Relaxed structures: Pa-3 CuS2(100) on P4/nmm BaHfN2(001)

1 cell of CuS2(100) on 2 of BaHfN2(001), with [001] along [110]; the film is strained by +1.2% and +1.2% in the plane and −1.0% along its normal. The learned potential PET-MAD placed the film on the substrate, for up to three pairs of terminations. DFT then relaxed up to 6 Å on each side of the interface, with the rest of the substrate held and the rest of the film rigid, and the same atoms of each slab alone.

The interface (12 Ba, 8 Cu, 12 Hf, 24 N and 16 S atoms), relaxed in r2SCAN+rVV10:
72
Lattice="4.1228 4.1228 0 -4.1228 4.1228 0 0 0 50.4" pbc="T T F"
Ba 0.004 2.057 7.517
Ba 0.004 6.18 7.517
N -2.068 4.116 7.866
N 2.055 4.116 7.866
Hf -2.062 4.12 9.829
Hf 2.061 4.12 9.829
N 0 4.122 10.55
N 0 8.244 10.55
N -2.06 6.182 10.552
N 2.062 6.182 10.552
Hf 0.001 2.061 11.261
Hf 0.001 6.183 11.261
N 0 2.061 13.24
N 0 6.184 13.24
Ba -2.061 4.123 13.458
Ba 2.061 4.123 13.458
Ba 0 2.061 15.989
Ba 0 6.184 15.989
N -2.061 4.123 16.207
N 2.061 4.123 16.207
Hf -2.061 4.123 18.187
Hf 2.061 4.123 18.187
N 0 0 18.901
N -2.061 2.061 18.901
N 2.061 2.061 18.901
N 0 4.123 18.901
Hf 0 2.061 19.616
Hf 0 6.184 19.616
N 0 2.061 21.596
N 0 6.184 21.596
Ba -2.061 4.123 21.814
Ba 2.061 4.123 21.814
Ba 0 2.061 24.345
Ba 0 6.184 24.345
N -2.061 4.123 24.563
N 2.061 4.123 24.563
Hf -2.062 4.12 26.548
Hf 2.063 4.124 26.558
N -2.059 2.066 27.232
N 2.061 2.061 27.208
N -4.118 4.124 27.226
N -0.001 4.121 27.217
Hf 0.006 2.062 27.963
Hf -0.005 6.18 27.957
N 0.052 2.1 29.918
N -0.017 6.2 29.906
Ba -2.093 4.064 30.351
Ba 2.027 4.031 30.619
S -2.214 2.448 33.127
S -1.332 5.665 33.079
Cu -0.25 3.608 33.849
Cu -0.107 7.617 33.862
S 1.89 4.734 34.072
S 1.037 1.514 34.177
S -1.088 3.51 36.024
S -0.22 6.761 36.02
Cu 1.843 5.544 36.547
Cu -2.305 5.575 36.532
S 3.891 4.332 37.143
S 0.597 3.506 37.156
S -1.464 5.571 38.808
S 1.824 6.401 38.803
Cu -0.262 3.523 39.428
Cu -0.22 7.611 39.428
S 0.963 1.443 39.925
S 1.823 4.706 39.92
S -1.013 3.575 41.813
S -0.171 6.857 41.813
Cu 1.971 5.542 42.077
Cu -2.328 5.718 42.079
S -0.146 0.358 42.868
S 0.734 3.6 42.868

The strained slab of Pa-3 CuS2(100) alone (8 Cu and 16 S atoms), relaxed in r2SCAN+rVV10:
24
Lattice="4.1228 4.1228 0 -4.1228 4.1228 0 0 0 23.04" pbc="T T F"
S -2.219 2.437 6.649
S -1.307 5.647 6.649
Cu -0.255 3.636 7.385
Cu -0.106 7.611 7.386
S 1.055 1.519 7.701
S 1.898 4.799 7.702
S -1.084 3.514 9.571
S -0.229 6.781 9.572
Cu -2.304 5.583 10.084
Cu 1.84 5.561 10.082
S 0.599 3.51 10.701
S 3.892 4.342 10.7
S -1.457 5.574 12.356
S 1.831 6.404 12.352
Cu -0.256 3.526 12.977
Cu -0.213 7.614 12.976
S 0.97 1.446 13.474
S 1.83 4.709 13.469
S -1.006 3.577 15.361
S -0.164 6.86 15.362
Cu 1.978 5.545 15.626
Cu -2.321 5.721 15.628
S -0.139 0.361 16.417
S 0.741 3.603 16.417
